Relaxed structures: Sc2BiSbSe6

In Sc2BiSbSe6, every Se atom was replaced by S or Te. Each began in the structure of Sc2BiSbSe6, and the atoms and the lattice relaxed within its symmetry.

Sc2BiSbS6 (Cm), relaxed in r2SCAN+D3(BJ):
{"group": "Cm", "cell": {"a": 18.394, "b": 3.816, "c": 6.615, "beta": 96.93}, "sites": [["Bi", "2a", 0.1903, 0, 0.3987], ["S", "2a", 0.0846, 0.5, 0.1976], ["S", "2a", 0.0857, 0, 0.693], ["S", "2a", 0.2739, 0.5, 0.6016], ["S", "2a", 0.2743, 0, 0.0816], ["S", "2a", 0.4316, 0.5, 0.3097], ["S", "2a", 0.4326, 0, 0.8115], ["Sb", "2a", 0.1976, 0.5, 0.8963], ["Sc", "2a", 0.4971, 0, 0.4991], ["Sc", "2a", 0.4971, 0.5, 0.9992]]}

Sc2BiSbS6 (Cm), relaxed in rVV10:
{"group": "Cm", "cell": {"a": 18.42, "b": 3.869, "c": 6.704, "beta": 97.0}, "sites": [["Bi", "2a", 0.1922, 0, 0.399], ["S", "2a", 0.0835, 0.5, 0.1966], ["S", "2a", 0.0842, 0, 0.693], ["S", "2a", 0.277, 0, 0.0837], ["S", "2a", 0.277, 0.5, 0.6015], ["S", "2a", 0.4301, 0.5, 0.3093], ["S", "2a", 0.4311, 0, 0.811], ["Sb", "2a", 0.1986, 0.5, 0.897], ["Sc", "2a", 0.4956, 0, 0.4986], ["Sc", "2a", 0.4957, 0.5, 0.9987]]}

Sc2BiSbTe6 (Cm), relaxed in rVV10:
{"group": "Cm", "cell": {"a": 20.683, "b": 4.289, "c": 7.428, "beta": 96.9}, "sites": [["Bi", "2a", 0.1938, 0, 0.3995], ["Sb", "2a", 0.1975, 0.5, 0.8974], ["Sc", "2a", 0.4979, 0.5, 0.9995], ["Sc", "2a", 0.4985, 0, 0.4993], ["Te", "2a", 0.0844, 0.5, 0.1934], ["Te", "2a", 0.085, 0, 0.6965], ["Te", "2a", 0.2799, 0, 0.0885], ["Te", "2a", 0.2807, 0.5, 0.5987], ["Te", "2a", 0.4232, 0.5, 0.3081], ["Te", "2a", 0.4241, 0, 0.8075]]}

Sc2BiSbS6 (Cm), held on the lattice of Sc2BiSbSe6, relaxed in r2SCAN+D3(BJ):
{"group": "Cm", "cell": {"a": 19.222, "b": 3.956, "c": 6.852, "beta": 96.86}, "sites": [["Bi", "2a", 0.1845, 0, 0.3991], ["S", "2a", 0.0861, 0.5, 0.203], ["S", "2a", 0.0867, 0, 0.6875], ["S", "2a", 0.2617, 0, 0.073], ["S", "2a", 0.2619, 0.5, 0.6006], ["S", "2a", 0.4432, 0.5, 0.3129], ["S", "2a", 0.4455, 0, 0.817], ["Sb", "2a", 0.1916, 0.5, 0.8927], ["Sc", "2a", 0.0018, 0, 0.0029], ["Sc", "2a", 0.0019, 0.5, 0.4995]]}

Sc2BiSbS6 (Cm), held on the lattice of Sc2BiSbSe6, relaxed in rVV10:
{"group": "Cm", "cell": {"a": 19.263, "b": 4.022, "c": 6.965, "beta": 96.95}, "sites": [["Bi", "2a", 0.1863, 0, 0.3986], ["S", "2a", 0.0851, 0.5, 0.2015], ["S", "2a", 0.0854, 0, 0.6885], ["S", "2a", 0.2641, 0, 0.0759], ["S", "2a", 0.2646, 0.5, 0.6001], ["S", "2a", 0.4422, 0.5, 0.3128], ["S", "2a", 0.4443, 0, 0.8163], ["Sb", "2a", 0.1924, 0.5, 0.8935], ["Sc", "2a", 0.0001, 0, 0.0019], ["Sc", "2a", 0.0004, 0.5, 0.4991]]}
